Relaxed structures from a DFT study of dmap adsorbed on Ni/Si-terminated NiSi(111)

They can include metastable forms and reference structures, such as a clean host or a free molecule. Learned potentials proposed many of the starting structures, and made any amorphous part.

A slab (C5H12NNi42OSi48), relaxed in rev-vdW-DF2 with the first 51 atoms held:
109
Lattice="12.2077 0 0 -3.6401 9.4845 0 0 0 25" pbc="T T F"
Si 10.925 0.632 6
Si 5.643 3.794 6
Si 0.36 6.955 6
Ni 10.224 2.833 6.214
Ni 4.942 5.995 6.214
Ni -0.341 9.156 6.214
Si 5.426 0.475 6.349
Si 0.144 3.637 6.349
Si 7.069 6.798 6.349
Si 1.746 1.488 6.425
Si 8.671 4.65 6.425
Si 3.389 7.811 6.425
Ni 3.874 2.291 6.56
Ni -1.409 5.453 6.56
Ni 5.516 8.614 6.56
Si 8.455 1.331 6.774
Si 3.172 4.492 6.774
Si -2.11 7.654 6.774
Ni 6.365 2.25 7.511
Ni 1.083 5.412 7.511
Ni 8.008 8.573 7.511
Ni -0.119 1.743 7.78
Ni 6.806 4.905 7.78
Ni 1.523 8.066 7.78
Si 9.998 2.662 8.517
Si 4.716 5.824 8.517
Si -0.567 8.985 8.517
Ni 2.372 1.702 8.731
Ni 9.297 4.863 8.731
Ni 4.015 8.025 8.731
Si 6.102 0.357 8.942
Si 4.499 2.505 8.866
Si 0.82 3.518 8.942
Si -0.783 5.667 8.866
Si 7.745 6.68 8.942
Si 6.142 8.828 8.866
Ni 8.229 1.16 9.077
Ni 2.947 4.321 9.077
Ni -2.336 7.483 9.077
Si 0.603 0.2 9.291
Si 7.528 3.361 9.291
Si 2.246 6.522 9.291
Ni 10.721 1.119 10.028
Ni 5.438 4.28 10.028
Ni 0.156 7.441 10.028
Ni 4.236 0.612 10.296
Ni -1.046 3.773 10.296
Ni 5.879 6.934 10.296
Si 2.147 1.531 11.033
Si 9.072 4.692 11.033
Si 3.789 7.854 11.033
Ni 6.732 0.56 11.216
Ni 1.428 3.739 11.244
Ni 8.354 6.872 11.236
Si 8.867 1.366 11.423
Si 3.579 4.507 11.415
Si -1.716 7.665 11.414
Si 5.174 2.359 11.513
Ni 7.31 3.15 11.533
Si -0.127 5.55 11.464
Si 6.802 8.695 11.465
Ni 0.384 0.011 11.582
Ni 2.016 6.337 11.581
Si -0.305 2.225 11.742
Si 6.579 5.376 11.813
Si 1.335 8.559 11.792
Ni 4.465 6.315 12.549
Ni -0.782 9.461 12.534
Ni 9.703 3.093 12.76
Ni 3.286 2.609 12.863
Ni -2.011 5.768 12.867
Ni 4.932 8.98 12.865
Si 6.555 0.322 13.631
Si 1.264 3.435 13.63
Si 8.162 6.594 13.62
Ni 0.437 5.68 13.684
Ni 7.407 8.832 13.67
Ni 5.712 2.56 13.757
Si 7.749 3.513 13.797
Ni -0.437 1.822 13.904
Si 2.565 6.395 13.941
Si 0.967 0.01 13.963
Si 4.15 4.417 14.036
Ni 6.294 5.159 14.04
Si -1.049 7.566 13.998
Ni 1.146 8.196 13.979
Si 9.59 1.121 14.127
Si -1.059 4.07 14.246
Si 5.798 7.34 14.242
Si 4.193 0.908 14.269
O 9.055 1.21 15.724
H 8.502 3.172 16.007
H 8.983 5.106 16.229
N -1.31 4.151 16.293
H -1.825 6.205 16.334
H 0.4 5.405 16.451
H 11.186 2.079 16.583
C 9.037 2.359 16.551
H 0.734 3.654 16.608
C 9.969 5.25 16.686
C 10.457 2.841 16.903
C 0.034 4.459 16.87
H 7.222 1.678 17.485
C 8.22 2.02 17.79
H 9.879 5.27 17.785
H 10.547 2.975 17.995
H -0.058 4.535 17.965
H 8.707 1.216 18.361
H 8.11 2.903 18.437

A slab (C5H12NNi42OSi48), relaxed in rev-vdW-DF2 with the first 51 atoms held:
109
Lattice="12.2077 0 0 -3.6401 9.4845 0 0 0 25" pbc="T T F"
Si 10.925 0.632 6
Si 5.643 3.794 6
Si 0.36 6.955 6
Ni 10.224 2.833 6.214
Ni 4.942 5.995 6.214
Ni -0.341 9.156 6.214
Si 5.426 0.475 6.349
Si 0.144 3.637 6.349
Si 7.069 6.798 6.349
Si 1.746 1.488 6.425
Si 8.671 4.65 6.425
Si 3.389 7.811 6.425
Ni 3.874 2.291 6.56
Ni -1.409 5.453 6.56
Ni 5.516 8.614 6.56
Si 8.455 1.331 6.774
Si 3.172 4.492 6.774
Si -2.11 7.654 6.774
Ni 6.365 2.25 7.511
Ni 1.083 5.412 7.511
Ni 8.008 8.573 7.511
Ni -0.119 1.743 7.78
Ni 6.806 4.905 7.78
Ni 1.523 8.066 7.78
Si 9.998 2.662 8.517
Si 4.716 5.824 8.517
Si -0.567 8.985 8.517
Ni 2.372 1.702 8.731
Ni 9.297 4.863 8.731
Ni 4.015 8.025 8.731
Si 6.102 0.357 8.942
Si 4.499 2.505 8.866
Si 0.82 3.518 8.942
Si -0.783 5.667 8.866
Si 7.745 6.68 8.942
Si 6.142 8.828 8.866
Ni 8.229 1.16 9.077
Ni 2.947 4.321 9.077
Ni -2.336 7.483 9.077
Si 0.603 0.2 9.291
Si 7.528 3.361 9.291
Si 2.246 6.522 9.291
Ni 10.721 1.119 10.028
Ni 5.438 4.28 10.028
Ni 0.156 7.441 10.028
Ni 4.236 0.612 10.296
Ni -1.046 3.773 10.296
Ni 5.879 6.934 10.296
Si 2.147 1.531 11.033
Si 9.072 4.692 11.033
Si 3.789 7.854 11.033
Ni 6.725 0.552 11.212
Ni 1.44 3.722 11.226
Ni 8.343 6.891 11.267
Si 8.854 1.364 11.399
Si 3.583 4.52 11.429
Si -1.712 7.669 11.417
Si 6.798 8.713 11.446
Si 5.164 2.365 11.495
Si -0.115 5.532 11.497
Ni 0.379 0.014 11.576
Ni 7.3 3.167 11.571
Ni 2.028 6.334 11.579
Si -0.326 2.234 11.797
Si 6.598 5.38 11.771
Si 1.313 8.545 11.795
Ni -0.797 9.466 12.545
Ni 9.734 3.129 12.588
Ni 4.473 6.319 12.615
Ni 4.923 8.987 12.839
Ni 3.273 2.612 12.856
Ni -2.013 5.784 12.863
Si 6.533 0.31 13.583
Si 1.258 3.444 13.625
Ni 7.382 8.848 13.647
Ni 5.694 2.533 13.729
Ni 0.436 5.702 13.72
Si 8.155 6.598 13.656
Si 0.935 0.077 13.931
Si 7.823 3.211 13.903
Ni 6.402 5.03 13.943
Si 2.56 6.408 13.95
Ni -0.534 1.862 13.982
Si 4.192 4.399 14.018
Si -1.078 7.577 14.03
Ni 1.129 8.209 13.993
Si 9.474 1.138 14.193
Si -1.072 4.08 14.212
Si 5.796 7.323 14.237
Si 4.175 0.918 14.276
O 5.251 7.429 15.813
H 3.747 9.22 16.275
H 7.343 9.324 16.282
N 9.165 0.894 16.386
H 7.149 1.507 16.375
H 9.012 3.003 16.532
C 7.747 0.661 16.742
H 7.828 6.96 16.737
H 10.66 2.35 16.757
C 6.436 9.31 16.913
C 9.598 2.184 16.976
C 5.877 7.887 17.006
C 6.989 6.938 17.45
H 6.598 5.912 17.495
H 7.638 0.593 17.839
H 5.076 7.868 17.767
H 10.376 0.111 17.938
H 9.436 2.164 18.068
H 7.368 7.217 18.444

A slab (C5H12NNi42OSi48), relaxed in rev-vdW-DF2 with the first 51 atoms held:
109
Lattice="12.2077 0 0 -3.6401 9.4845 0 0 0 25" pbc="T T F"
Si 10.925 0.632 6
Si 5.643 3.794 6
Si 0.36 6.955 6
Ni 10.224 2.833 6.214
Ni 4.942 5.995 6.214
Ni -0.341 9.156 6.214
Si 5.426 0.475 6.349
Si 0.144 3.637 6.349
Si 7.069 6.798 6.349
Si 1.746 1.488 6.425
Si 8.671 4.65 6.425
Si 3.389 7.811 6.425
Ni 3.874 2.291 6.56
Ni -1.409 5.453 6.56
Ni 5.516 8.614 6.56
Si 8.455 1.331 6.774
Si 3.172 4.492 6.774
Si -2.11 7.654 6.774
Ni 6.365 2.25 7.511
Ni 1.083 5.412 7.511
Ni 8.008 8.573 7.511
Ni -0.119 1.743 7.78
Ni 6.806 4.905 7.78
Ni 1.523 8.066 7.78
Si 9.998 2.662 8.517
Si 4.716 5.824 8.517
Si -0.567 8.985 8.517
Ni 2.372 1.702 8.731
Ni 9.297 4.863 8.731
Ni 4.015 8.025 8.731
Si 6.102 0.357 8.942
Si 4.499 2.505 8.866
Si 0.82 3.518 8.942
Si -0.783 5.667 8.866
Si 7.745 6.68 8.942
Si 6.142 8.828 8.866
Ni 8.229 1.16 9.077
Ni 2.947 4.321 9.077
Ni -2.336 7.483 9.077
Si 0.603 0.2 9.291
Si 7.528 3.361 9.291
Si 2.246 6.522 9.291
Ni 10.721 1.119 10.028
Ni 5.438 4.28 10.028
Ni 0.156 7.441 10.028
Ni 4.236 0.612 10.296
Ni -1.046 3.773 10.296
Ni 5.879 6.934 10.296
Si 2.147 1.531 11.033
Si 9.072 4.692 11.033
Si 3.789 7.854 11.033
Ni 6.721 0.556 11.214
Ni 1.437 3.743 11.248
Ni 8.365 6.865 11.221
Si 8.852 1.341 11.405
Si 3.582 4.515 11.414
Si -1.714 7.669 11.411
Si 5.167 2.364 11.488
Si -0.121 5.551 11.465
Si 6.809 8.678 11.508
Ni 0.376 0.008 11.595
Ni 7.309 3.152 11.566
Ni 2.019 6.334 11.585
Si -0.278 2.226 11.738
Si 6.583 5.384 11.806
Si 1.332 8.554 11.793
Ni -0.788 9.457 12.541
Ni 9.74 3.129 12.588
Ni 4.486 6.312 12.555
Ni 3.293 2.62 12.852
Ni -2.011 5.777 12.865
Ni 4.928 8.96 12.895
Si 6.53 0.284 13.617
Si 1.27 3.427 13.64
Si 8.163 6.626 13.602
Ni 5.725 2.552 13.708
Ni 0.439 5.663 13.692
Ni 7.38 8.841 13.76
Si 9.626 1.198 13.943
Ni -0.432 1.833 13.918
Si 7.823 3.418 13.892
Si 2.572 6.395 13.947
Si 0.961 0.006 13.965
Si 4.185 4.416 14.037
Ni 6.366 5.1 14.034
Si -1.054 7.557 14.003
Ni 1.134 8.184 13.981
Si -1.087 4.061 14.205
Si 4.201 0.92 14.255
Si 5.79 7.285 14.304
O 8.633 2.227 15.139
H 8.832 5.105 16.128
N -1.481 4.132 16.285
H -1.973 6.187 16.304
H 10.965 2.055 16.514
H 0.244 5.357 16.476
C 8.834 2.387 16.568
C 9.796 5.237 16.636
H 0.543 3.605 16.672
H 9.22 0.279 16.922
C 10.263 2.829 16.869
H 8.102 3.152 16.876
C -0.152 4.425 16.901
H 7.502 0.752 17.014
C 8.526 1.066 17.258
H 9.65 5.26 17.73
H 10.358 2.913 17.967
H -0.274 4.523 17.992
H 8.613 1.169 18.35

A slab (C5H12NNi42OSi48), relaxed in rev-vdW-DF2 with the first 51 atoms held:
109
Lattice="12.2077 0 0 -3.6401 9.4845 0 0 0 25" pbc="T T F"
Si 10.925 0.632 6
Si 5.643 3.794 6
Si 0.36 6.955 6
Ni 10.224 2.833 6.214
Ni 4.942 5.995 6.214
Ni -0.341 9.156 6.214
Si 5.426 0.475 6.349
Si 0.144 3.637 6.349
Si 7.069 6.798 6.349
Si 1.746 1.488 6.425
Si 8.671 4.65 6.425
Si 3.389 7.811 6.425
Ni 3.874 2.291 6.56
Ni -1.409 5.453 6.56
Ni 5.516 8.614 6.56
Si 8.455 1.331 6.774
Si 3.172 4.492 6.774
Si -2.11 7.654 6.774
Ni 6.365 2.25 7.511
Ni 1.083 5.412 7.511
Ni 8.008 8.573 7.511
Ni -0.119 1.743 7.78
Ni 6.806 4.905 7.78
Ni 1.523 8.066 7.78
Si 9.998 2.662 8.517
Si 4.716 5.824 8.517
Si -0.567 8.985 8.517
Ni 2.372 1.702 8.731
Ni 9.297 4.863 8.731
Ni 4.015 8.025 8.731
Si 6.102 0.357 8.942
Si 4.499 2.505 8.866
Si 0.82 3.518 8.942
Si -0.783 5.667 8.866
Si 7.745 6.68 8.942
Si 6.142 8.828 8.866
Ni 8.229 1.16 9.077
Ni 2.947 4.321 9.077
Ni -2.336 7.483 9.077
Si 0.603 0.2 9.291
Si 7.528 3.361 9.291
Si 2.246 6.522 9.291
Ni 10.721 1.119 10.028
Ni 5.438 4.28 10.028
Ni 0.156 7.441 10.028
Ni 4.236 0.612 10.296
Ni -1.046 3.773 10.296
Ni 5.879 6.934 10.296
Si 2.147 1.531 11.033
Si 9.072 4.692 11.033
Si 3.789 7.854 11.033
Ni 6.717 0.552 11.229
Ni 1.443 3.714 11.217
Ni 8.35 6.897 11.255
Si 8.85 1.354 11.408
Si 3.574 4.513 11.412
Si -1.709 7.664 11.418
Si 5.151 2.369 11.496
Si -0.122 5.524 11.505
Si 6.808 8.709 11.46
Ni 0.381 0.012 11.576
Ni 7.297 3.172 11.577
Ni 2.019 6.324 11.565
Si -0.327 2.225 11.793
Si 6.617 5.387 11.756
Si 1.312 8.546 11.799
Ni 9.768 3.139 12.544
Ni -0.808 9.469 12.539
Ni 4.45 6.281 12.63
Ni 4.921 8.943 12.827
Ni 3.279 2.668 12.915
Ni -2.021 5.782 12.865
Si 6.545 0.265 13.633
Si 1.233 3.488 13.585
Ni 5.731 2.51 13.704
Ni 0.395 5.704 13.74
Si 8.143 6.587 13.654
Ni 7.361 8.841 13.675
Si 0.923 0.05 13.941
Si 7.865 3.195 13.936
Ni 6.422 4.995 13.913
Si 2.517 6.414 13.889
Si 9.503 1.225 14.014
Ni -0.501 1.871 13.987
Si -1.102 7.577 14.037
Ni 1.1 8.21 13.996
Si 4.183 0.921 14.221
Si 4.225 4.37 14.186
Si 5.777 7.278 14.245
Si -1.121 4.072 14.281
O 5.281 7.407 15.835
H 2.465 2.808 16.22
H 1.838 4.485 16.285
N 3.952 4.313 16.37
H 6.199 5.676 16.507
H 4.763 2.369 16.565
H 3.276 6.3 16.621
H 5.963 3.67 16.674
C 2.595 3.796 16.682
C 5.419 6.393 16.832
C 4.945 3.379 16.957
C 4.08 5.659 17.018
H 2.475 3.707 17.776
H 6.79 7.633 17.942
H 4.838 3.375 18.056
H 3.886 5.5 18.095
C 5.864 7.07 18.121
H 5.092 7.775 18.466
H 6.046 6.328 18.912

A slab (C5H12NNi42OSi48), relaxed in rev-vdW-DF2 with the first 51 atoms held:
109
Lattice="12.2077 0 0 -3.6401 9.4845 0 0 0 25" pbc="T T F"
Si 10.925 0.632 6
Si 5.643 3.794 6
Si 0.36 6.955 6
Ni 10.224 2.833 6.214
Ni 4.942 5.995 6.214
Ni -0.341 9.156 6.214
Si 5.426 0.475 6.349
Si 0.144 3.637 6.349
Si 7.069 6.798 6.349
Si 1.746 1.488 6.425
Si 8.671 4.65 6.425
Si 3.389 7.811 6.425
Ni 3.874 2.291 6.56
Ni -1.409 5.453 6.56
Ni 5.516 8.614 6.56
Si 8.455 1.331 6.774
Si 3.172 4.492 6.774
Si -2.11 7.654 6.774
Ni 6.365 2.25 7.511
Ni 1.083 5.412 7.511
Ni 8.008 8.573 7.511
Ni -0.119 1.743 7.78
Ni 6.806 4.905 7.78
Ni 1.523 8.066 7.78
Si 9.998 2.662 8.517
Si 4.716 5.824 8.517
Si -0.567 8.985 8.517
Ni 2.372 1.702 8.731
Ni 9.297 4.863 8.731
Ni 4.015 8.025 8.731
Si 6.102 0.357 8.942
Si 4.499 2.505 8.866
Si 0.82 3.518 8.942
Si -0.783 5.667 8.866
Si 7.745 6.68 8.942
Si 6.142 8.828 8.866
Ni 8.229 1.16 9.077
Ni 2.947 4.321 9.077
Ni -2.336 7.483 9.077
Si 0.603 0.2 9.291
Si 7.528 3.361 9.291
Si 2.246 6.522 9.291
Ni 10.721 1.119 10.028
Ni 5.438 4.28 10.028
Ni 0.156 7.441 10.028
Ni 4.236 0.612 10.296
Ni -1.046 3.773 10.296
Ni 5.879 6.934 10.296
Si 2.147 1.531 11.033
Si 9.072 4.692 11.033
Si 3.789 7.854 11.033
Ni 6.712 0.55 11.238
Ni 1.448 3.722 11.213
Ni 8.354 6.901 11.246
Si 8.849 1.346 11.403
Si 3.58 4.527 11.418
Si -1.704 7.669 11.415
Si 5.161 2.374 11.459
Si -0.106 5.522 11.512
Ni 2.03 6.316 11.544
Si 6.802 8.71 11.467
Ni 0.374 0.015 11.587
Ni 7.311 3.175 11.582
Si 6.622 5.389 11.741
Si -0.303 2.237 11.79
Si 1.296 8.536 11.815
Ni 9.791 3.141 12.527
Ni -0.818 9.475 12.553
Ni 4.421 6.252 12.749
Ni 3.288 2.648 12.858
Ni -1.995 5.769 12.863
Ni 4.919 8.927 12.86
Si 6.526 0.258 13.62
Si 1.282 3.49 13.631
Si 8.184 6.59 13.634
Ni 5.779 2.494 13.657
Ni 7.359 8.825 13.698
Ni 0.432 5.722 13.755
Si 2.48 6.649 13.833
Ni 6.483 4.978 13.899
Si 0.917 0.055 13.954
Si 9.525 1.247 13.959
Ni -0.487 1.869 13.976
Si 7.899 3.177 13.961
Si -1.127 7.574 14.033
Ni 1.022 8.307 14.04
Si 4.306 4.256 14.105
Si 4.166 1.009 14.239
Si -1.083 4.067 14.267
Si 5.845 7.225 14.258
O 3.799 4.396 15.71
H 4.126 8.941 16.17
N 5.521 7.344 16.31
H 5.841 9.443 16.323
H 5.735 4.708 16.375
H 3.511 6.695 16.445
H 7.554 7.853 16.61
C 4.691 4.904 16.7
H 7.213 6.106 16.714
C 5.083 8.725 16.663
C 4.48 6.415 16.887
C 6.838 7.104 16.972
H 4.541 3.064 17.81
H 4.968 8.797 17.756
C 4.422 4.141 17.99
H 4.442 6.654 17.964
H 6.712 7.195 18.063
H 3.391 4.322 18.332
H 5.12 4.45 18.783
